Relaxed structures: amorphous Ta82La12Nb6 oxide

A learned potential made each cell by melting and quenching, and DFT then relaxed it at 0 K.

A cell of the glass, with its volume free (La4Nb2O71Ta24), relaxed in r2SCAN+rVV10:
101
Lattice="11.186 0 0 0 11.186 0 0 0 11.186" pbc="T T T"
O 8.387 5.459 0.076
O 9.188 2.509 0.235
Ta 4.837 6.68 0.213
O 0.531 2.759 0.322
O 5.444 4.767 0.371
O 5.223 8.584 0.525
O 10.897 0.247 0.839
O 10.633 6.094 0.758
O 10.361 8.683 0.847
Ta 9.006 7.037 0.889
Ta 0.621 9.81 1.126
Ta 2.349 2.75 1.152
La 7.274 3.511 1.198
O 3.214 6.793 1.225
Ta 1.356 6.349 1.349
O 2.451 0.935 1.485
O 7.265 0.917 1.521
O 2.755 9.674 1.5
Ta 10.392 1.952 1.609
O 1.847 4.601 1.591
O 5.922 6.551 1.927
O 3.874 3.027 2.351
O 1.053 8.016 2.381
O 9.453 3.678 2.572
O 8.391 6.541 2.663
O 0.734 2.503 2.816
O 0.869 10.564 2.994
O 4.84 11.129 2.99
Ta 6.72 0.043 3.062
O 9.679 0.812 3.083
Ta 2.933 10.985 3.111
O 6.125 4.031 3.225
O 0.129 5.905 3.151
O 7.419 9.583 3.272
Ta 6.536 5.925 3.571
O 9.985 8.989 3.692
Ta 9.794 4.941 3.975
Ta 4.367 3.538 4.119
O 2.642 1.308 4.204
Ta 0.19 7.674 4.17
O 2.97 9.634 4.433
Ta 10.493 10.833 4.361
O 7.19 1.092 4.54
O 2.575 3.953 4.565
O 4.759 5.434 4.648
O 8.022 5.151 4.695
O 6.151 7.377 4.74
Ta 1.203 2.591 4.772
O 10.804 3.781 5.013
O 10.035 6.722 5.113
O 1.789 7.222 5.16
O 0.277 0.982 5.272
La 8.124 8.522 5.34
O 4.987 2.292 5.359
O 0.45 9.337 5.413
O 9.254 10.62 5.786
Ta 2.228 8.884 6.052
O 6.329 10.36 6.085
Ta 6.462 1.269 6.329
Nb 4.998 6.602 6.34
O 4.123 8.56 6.541
O 7.283 2.991 6.559
O 1.719 2.736 6.699
O 2.401 10.638 6.901
O 6.157 5.402 6.951
O 6.251 7.939 7.289
O 3.498 6.136 7.381
Ta 5.214 9.846 7.583
O 5.186 0.631 7.671
O 7.858 0.78 7.697
Nb 7.783 4.371 7.741
O 8.686 8.892 7.773
O 1.786 8.178 7.981
O 11.164 10.633 8.048
Ta 9.261 10.661 7.964
O 4.141 3.327 8.207
O 8.332 6.256 8.201
O 9.422 3.764 8.306
Ta 2.326 3.025 8.397
Ta 1.755 10.644 8.681
O 1.465 4.652 8.818
Ta 2.472 6.634 9.024
Ta 7.417 7.719 8.971
O 3.677 10.1 9.002
O 1.805 1.285 9.075
O 6.376 9.588 9.064
O 6.712 4.011 9.175
O 6.064 6.804 9.842
O 9.051 10.806 9.76
Ta 4.925 3.753 10.002
O 3.819 5.463 9.969
O 3.605 7.82 9.995
La 10.44 4.373 10.25
La 6.961 0.394 10.361
O 1.583 9.861 10.534
O 3.141 2.978 10.597
O 1.319 6.573 10.575
O 8.249 8.097 10.664
O 5.816 2.356 10.846
Ta 3.806 9.639 11.035
O 4.785 11.132 11.148

A cell of the glass, with its volume free (La3Nb2O72Ta25), relaxed in r2SCAN+rVV10:
102
Lattice="11.4519 0 0 0 11.4519 0 0 0 11.4519" pbc="T T T"
O 5.511 1.649 0.068
La 6.743 6.203 0.146
Ta 1.107 3.436 0.159
O 10.82 4.299 0.223
O 8.984 6.679 0.324
O 7.933 10.055 0.344
O 2.795 2.488 0.351
Ta 3.859 0.939 0.505
O 4.947 10.54 0.52
O 1.592 7.569 0.78
O 8.144 1.607 0.864
O 6.13 3.954 0.877
O 1.916 5.187 0.943
La 10.634 8.122 1.036
Nb 6.295 9.884 1.507
O 6.21 8.002 1.632
Ta 8.979 11.421 1.732
O 0.583 2.667 1.892
O 3.559 0.536 2.269
O 5.441 5.84 2.431
O 10.069 10.014 2.407
O 11.237 6.249 2.464
Ta 1.581 6.424 2.506
O 7.304 11.033 2.634
O 4.001 3.518 2.708
Ta 5.858 3.973 2.75
O 0.764 0.069 2.935
O 9.718 1.205 2.918
O 3.244 7.467 2.932
O 0.835 8.473 2.953
O 6.306 2.123 3.143
O 7.867 4.508 3.126
O 5.165 9.451 3.298
Ta 0.011 1.812 3.418
Ta 5.05 7.495 3.361
Ta 0.302 9.952 3.925
O 2.122 5.111 3.969
La 3.702 11.045 4.315
Ta 3.08 3.28 4.366
O 10.561 3.27 4.355
O 1.645 2.12 4.48
O 6.604 7.102 4.526
Ta 8.953 4.269 4.608
O 5.657 4.057 4.78
O 4.284 1.835 4.905
O 10.356 8.926 4.93
Ta 6.322 1.907 5.039
O 9.978 5.895 5.027
O 1.793 10.023 5.013
O 8.089 2.603 5.131
O 4.253 6.487 5.107
O 10.933 0.228 5.235
O 6.16 0.052 5.494
O 1.022 7.009 5.576
Ta 6.095 5.772 5.767
Nb 10.563 7.425 5.93
O 3.197 4.066 6.04
O 7.79 5 6.032
Ta 2.433 5.846 6.086
O 8.35 0.493 6.753
Ta 10.171 0.659 6.872
O 8.902 7.549 6.92
O 6.104 2.174 7.001
O 1.162 4.844 7.227
O 6.106 6.993 7.293
O 10.748 2.336 7.38
O 5.17 4.783 7.373
O 6.847 9.489 7.517
Ta 6.604 11.261 7.475
O 3.285 6.63 7.601
O 11.314 8.272 7.591
O 1.907 2.022 7.893
O 4.661 11.421 7.869
O 1.767 10.704 8.154
Ta 7.69 7.68 8.35
Ta 0.57 3.482 8.444
O 10.38 10.939 8.382
Ta 5.588 3.232 8.489
Ta 3.008 0.676 8.609
Ta 4.812 6.294 8.789
O 10.439 4.416 8.942
Ta 0.616 9.342 8.861
O 4.151 2.306 9.105
O 8.303 6.162 9.249
O 7.676 11.411 9.179
O 7.087 2.517 9.389
O 6.004 7.536 9.647
O 1.831 8.149 9.571
O 8.564 8.83 9.556
O 5.618 4.798 9.757
O 1.591 4.625 9.933
Ta 9.145 10.565 10.047
O 0.539 2.399 10.138
O 3.674 6.447 10.317
O 2.934 0.179 10.413
O 11.287 6.633 10.426
O 10.948 9.506 10.377
Ta 9.776 5.357 10.507
Ta 1.785 6.506 10.682
O 8.265 4.232 11.069
Ta 7.156 2.692 11.288
O 9.91 0.12 11.446

A cell of the glass, with its volume free (La4NbO71Ta25), relaxed in r2SCAN+rVV10:
101
Lattice="11.2089 0 0 0 11.2089 0 0 0 11.2089" pbc="T T T"
O 6.964 4.135 0.184
O 1.307 1.666 0.43
O 9.747 8.387 0.642
Ta 1.84 11.165 0.655
Ta 8.138 0.956 0.973
O 9.152 2.691 1.044
O 7.212 7.628 0.99
O 4.866 8.717 0.954
O 0.439 9.955 1
La 0.329 6.819 1.081
O 3.938 5.311 1.282
O 7.066 10.569 1.283
La 0.098 3.024 1.853
Ta 7.988 4.083 1.879
O 9.575 5.046 2.107
O 6.947 2.181 2.207
Ta 6.525 9.041 2.221
O 2.542 0.295 2.411
O 6.788 5.531 2.4
O 9.397 0.454 2.466
O 1.201 5.064 2.525
Ta 4.946 5.53 2.828
O 2.041 8.347 2.942
O 5.146 7.448 3.146
O 5.093 9.895 3.224
O 10.793 7.19 3.308
O 2.513 2.846 3.504
O 7.741 9.304 3.616
O 8.069 3.701 3.834
O 5.318 3.89 3.763
Ta 3.667 8.641 3.9
Ta 2.974 1.015 4.146
O 3.433 5.732 4.077
O 10.915 9.906 4.149
Ta 6.556 2.463 4.182
Ta 1.931 4.585 4.189
Ta 9.33 11.069 4.248
O 7.51 0.724 4.362
O 0.013 3.539 4.351
Ta 0.553 8.27 4.443
O 4.833 1.387 4.486
La 9.62 5.472 4.705
O 3.233 10.399 4.701
O 10.227 1.24 5.023
O 2.377 8.026 5.35
O 1.588 1.219 5.425
O 0.889 5.759 5.419
La 6.001 10.453 5.415
O 4.714 8.416 5.569
O 10.673 7.737 5.896
Ta 0.224 2.555 6.063
O 7.002 2.66 6.05
O 1.914 3.651 6.074
O 8.782 10.286 6.073
O 7.899 6.031 6.211
O 9.589 3.382 6.45
O 3.341 5.692 6.892
Ta 3.591 7.626 6.984
O 0.946 9.59 7.044
Ta 1.543 5.276 7.338
O 5.425 0.246 7.415
O 5.378 6.923 7.415
O 6.864 9.085 7.375
O 11.069 1.292 7.529
Ta 8.196 2.653 7.534
Ta 7.207 7.122 7.517
O 1.656 7.275 7.623
O 9.063 8.069 7.78
Ta 11.051 8.09 7.833
Ta 8.424 10.087 7.877
O 8.199 0.827 8.016
O 0.452 3.724 7.984
O 10.869 6.042 8.079
Ta 0.952 11.13 8.098
O 2.725 0.452 8.177
O 3.59 8.909 8.396
O 6.721 3.49 8.475
O 10.288 10.102 8.508
Ta 4.472 11.17 8.923
O 9.213 3.456 9.124
O 2.128 5.271 9.279
O 7.371 6.614 9.326
Nb 10.58 4.629 9.482
O 0.067 8.201 9.763
O 5.487 9.78 9.79
O 4.806 1.5 9.891
O 8.428 9.242 9.909
O 4.721 6.823 9.953
O 0.792 10.904 9.985
Ta 6.038 3.048 10.143
O 4.414 4.034 10.251
Ta 4.105 8.611 10.54
Ta 3.453 5.637 10.574
O 9.636 6.077 10.563
Ta 10.394 9.798 10.647
O 7.171 1.587 10.691
Ta 8.333 7.494 10.743
O 3.187 10.411 10.736
O 9.461 0.193 11.016
O 0.293 4.37 11.051
O 2.556 7.36 11.153

A cell of the glass, with its volume free (La4Nb2O71Ta24), relaxed in r2SCAN+rVV10:
101
Lattice="11.0873 0 0 0 11.0873 0 0 0 11.0873" pbc="T T T"
O 9.805 0.266 0.064
O 4.823 1.635 0.136
O 0.965 8.782 0.128
O 4.271 6.988 0.352
Ta 1.426 4.079 0.492
O 7.071 6.538 0.468
O 6.038 4.084 0.604
O 2.618 2.484 0.697
O 1.762 6.18 0.893
O 10.192 6.263 0.91
Ta 6.083 8.017 1.122
Ta 4.571 3.184 1.261
O 8.976 2.595 1.365
O 2.617 0.095 1.71
O 6.46 0.275 1.768
O 3.325 4.562 1.784
O 4.763 9.299 1.829
O 0.197 1.473 1.936
O 0.398 4.316 2.019
Ta 3.257 6.481 2.233
O 7.468 8.543 2.22
O 2.361 8.168 2.456
O 5.109 6.846 2.637
O 9.362 10.898 2.721
O 8.268 5.502 2.775
Ta 10.061 5.596 2.753
Nb 9.535 1.879 2.947
O 5.138 2.417 2.88
Ta 3.327 9.776 2.896
O 10.205 7.807 3.017
Ta 1.386 1.145 3.268
Ta 8.916 9.198 3.371
Ta 6.337 0.635 3.647
O 2.624 2.54 3.557
O 7.828 1.809 3.777
O 9.801 3.673 3.809
O 4.421 0.009 3.932
O 1.641 10.452 3.927
O 2.685 6.103 4.032
O 7.303 10.302 4.343
La 6.598 6.046 4.377
O 11.043 1.418 4.465
O 4.65 4.414 4.539
O 10.611 5.852 4.61
O 7.903 7.968 4.737
Ta 4.11 2.538 4.823
O 3.348 8.91 4.771
La 0.655 7.982 4.963
O 9.797 9.663 5.073
O 5.731 1.688 5.341
Ta 9.623 4.341 5.712
O 2.897 1.177 5.771
Ta 3.484 5.552 5.786
O 7.897 4.853 5.922
Nb 2.966 10.377 5.927
O 4.884 6.64 5.965
Ta 8.023 9.258 6.218
O 3.399 3.565 6.348
O 9.435 2.617 6.364
O 1.724 6.395 6.437
O 6.048 9.331 6.389
O 1.301 9.885 6.494
O 8.338 11.064 6.74
La 10.616 0.539 6.764
O 9.399 7.949 6.871
O 10.571 5.087 7.196
O 3.864 10.134 7.541
La 7.381 1.952 7.72
O 3.419 5.422 7.887
O 5.307 2.953 8.141
O 1.535 3.697 8.067
Ta 1.097 5.506 8.109
O 7.533 8.895 8.25
Ta 5.547 9.494 8.191
Ta 3.541 3.381 8.434
O 10.274 9.821 8.584
O 9.67 1.567 8.744
O 6.085 0.092 8.833
Ta 9.123 7.88 8.758
O 10.897 7.004 8.884
O 4.83 7.878 8.886
O 3.045 1.73 9.18
O 8.234 6.298 9.182
O 5.674 5.384 9.292
O 2.149 6.924 9.42
Ta 3.947 6.403 9.644
O 8.297 3.641 9.891
O 1.3 0.024 10.062
O 0.656 5.095 10.092
O 3.398 4.379 10.188
Ta 7.153 5.119 10.313
Ta 10.817 10.052 10.344
O 7.537 1.26 10.451
Ta 9.467 2.123 10.51
O 4.192 10.507 10.457
O 9.673 8.382 10.593
Ta 2.892 0.699 10.791
O 0.114 2.845 10.816
Ta 0.349 7.033 10.817
O 6.475 9.31 10.826
Ta 6.135 0.17 10.939

A cell of the glass, with its volume free (La3Nb2O72Ta25), relaxed in r2SCAN+rVV10:
102
Lattice="11.3768 0 0 0 11.3768 0 0 0 11.3768" pbc="T T T"
O 2.213 0.844 0.318
O 9.197 2.971 0.336
O 0.523 6.674 0.368
O 9.279 7.653 0.469
O 5.381 5.215 0.773
O 6.414 10.153 0.899
Ta 2.26 10.34 0.932
O 4.958 1.269 0.991
Ta 5.137 3.351 0.95
O 8.031 5.505 1.148
Ta 8.182 9.159 1.066
La 10.644 5.094 1.387
O 4.833 7.736 1.41
Ta 8.062 2.461 1.8
O 7.462 0.767 1.972
Ta 6.46 6.367 1.981
O 2.149 8.669 2.028
O 3.83 10.598 2.138
O 0.813 10.874 2.09
O 3.738 3.525 2.183
O 0.876 3.603 2.193
O 9.183 10.069 2.228
O 6.579 3.469 2.35
Ta 5.564 11.293 2.293
O 7.39 8.017 2.445
O 2.444 6.019 2.847
Ta 3.473 7.598 2.755
Ta 2.236 4.145 3.221
O 9.328 2.434 3.254
O 5.058 6.364 3.424
O 5.347 1.44 3.528
O 9.988 5.538 3.507
Ta 0.091 10.198 3.713
O 7.337 5.74 3.768
O 6.14 10.217 3.806
O 10.587 8.637 3.859
O 3.873 8.644 4.267
O 2.696 2.62 4.401
O 10.181 11.335 4.505
La 8.416 9.167 4.653
O 4.853 4.126 4.916
O 1.368 4.655 4.925
Ta 9.925 1.94 5.042
Ta 4.558 2.192 4.992
Ta 8.876 5.413 4.956
O 1.473 9.933 4.954
Ta 5.751 5.795 5.286
O 6.259 7.99 5.423
Ta 5.169 9.54 5.394
O 4.176 0.186 5.47
O 0.324 2.071 5.478
O 9.504 3.714 5.585
O 9.2 7.073 5.792
O 6.023 2.111 6.21
Ta 1.767 3.363 6.223
O 7.236 5.149 6.167
O 2.423 7.259 6.227
O 8.704 1.208 6.338
O 6.668 10.571 6.315
O 3.228 2.077 6.664
O 4.686 6.283 6.71
O 11.342 8.493 6.711
Nb 1.758 8.982 6.677
O 3.911 9.597 6.879
Ta 7.052 0.887 7.199
Ta 3.433 0.231 7.316
O 2.784 4.625 7.257
O 8.792 9.161 7.313
O 1.772 10.728 7.554
O 0.561 3.401 7.681
O 10.387 5.703 7.721
Ta 9.977 7.575 7.671
Ta 3.104 6.43 7.855
O 5.125 0.391 8.142
O 2.173 8.139 8.501
O 7.102 2.24 8.704
O 7.643 11.246 8.785
Ta 7.74 9.355 8.945
O 2.742 1.267 9.002
O 9.744 3.198 9.041
Ta 11.227 4.518 9.014
O 8.343 7.397 9.023
O 1.408 5.832 9.141
O 4.457 6.9 9.185
O 10.935 7.944 9.244
O 5.937 9.16 9.411
O 7.367 4.895 9.838
Nb 8.11 3.224 9.928
Ta 1.185 7.625 10.347
La 5.692 0.28 10.374
O 0.857 3.428 10.411
O 9.953 5.392 10.4
Ta 2.32 2.238 10.477
O 8.524 9.732 10.578
Ta 8.332 6.395 10.736
Ta 4.716 8.061 10.715
O 3.923 3.155 10.763
O 1.24 9.465 10.979
O 3.938 9.822 10.966
O 2.98 7.386 11.07
O 6.785 2.547 11.334
O 6.66 7.389 11.297

A cell of the glass, with its volume free (La4Nb2O71Ta24), relaxed in r2SCAN+rVV10:
101
Lattice="11.2232 0 0 0 11.2232 0 0 0 11.2232" pbc="T T T"
O 9.8 8.757 0.181
O 1.664 10.141 0.165
Ta 0.833 0.767 0.471
Ta 9.641 3.437 0.504
Ta 5.944 0.101 0.777
O 3.616 4.852 0.773
O 10.457 1.868 0.921
Nb 0.14 8.771 0.977
O 10.956 4.682 1.228
O 6.687 9.78 1.597
O 1.812 1.804 1.735
O 0.008 10.723 1.703
O 7.916 6.988 1.804
O 6.746 1.467 1.948
O 8.477 3.957 1.96
O 0.66 7.174 1.958
O 4.295 7.528 1.996
O 4.533 0.395 2.19
Ta 4.125 5.757 2.291
O 5.953 5.05 2.482
Ta 0.426 5.49 2.797
Ta 7.767 5.474 2.8
O 10.379 8.9 2.896
O 2.405 5.673 3.234
La 3.903 9.618 3.367
Ta 5.658 1.431 3.512
O 0.83 3.672 3.517
O 9.793 5.68 3.527
La 8.016 8.784 3.552
O 1.768 11.057 3.636
Ta 1.4 1.875 3.662
O 4.104 2.872 3.679
Ta 11.065 10.479 3.745
O 10.896 1.251 3.777
O 6.881 0.057 4.228
O 9.274 10.666 4.444
O 4.434 5.759 4.481
O 7.33 6.451 4.463
O 2.61 8.106 4.461
O 4.459 0.415 4.73
O 5.584 8.47 4.697
O 0.604 6.145 4.787
O 6.293 2.715 4.856
Nb 4.446 3.74 5.329
Ta 2.515 6.499 5.284
O 9.671 7.688 5.388
O 0.428 9.647 5.382
O 8.65 4.434 5.472
O 1.793 2.001 5.567
Ta 10.014 5.823 5.576
Ta 5.795 6.871 5.615
Ta 7.933 11.111 5.844
O 2.68 4.487 5.901
O 7.81 9.183 6.083
O 8.366 1.715 6.189
O 5.917 4.658 6.246
O 3.261 10.115 6.337
O 4.195 2.358 6.58
Ta 7.462 3.361 6.569
O 4.064 6.77 6.648
Ta 4.424 0.425 6.679
O 11.171 4.692 6.694
O 6.207 11.192 6.833
Ta 1.254 3.318 6.879
O 1.691 7.423 6.877
Ta 1.546 9.466 6.857
O 9.558 10.589 7.109
Ta 9.326 8.525 7.245
O 10.987 2.205 7.438
O 9.379 6.459 7.403
O 6.401 7.018 7.377
O 0.983 11.036 7.709
O 6.447 2.408 8.032
O 8.369 4.102 8.046
O 11.16 8.612 8.027
Ta 10.482 0.653 8.281
O 2.141 3.354 8.446
O 3.924 0.277 8.526
Ta 4.879 6.463 8.594
O 8.741 1.138 8.845
O 8.361 8.568 8.763
O 2.477 9.131 8.826
Ta 9.555 5.245 9.02
O 0.136 5.955 9.043
Ta 1.373 7.313 9.016
O 5.227 4.768 9.145
O 2.98 6.337 9.098
Ta 7.13 1.735 9.675
O 5.445 7.567 9.922
O 11.058 0.483 10.046
O 10.315 3.75 9.973
Ta 3.051 10.589 9.977
La 3.711 3.356 10.227
O 8.593 6.037 10.312
O 2.386 1.124 10.485
O 7.163 11.137 10.494
O 5.425 1.722 10.722
O 7.948 2.95 10.797
O 1.064 7.815 10.762
La 7.465 8.242 10.849
O 4.501 10.25 11.051
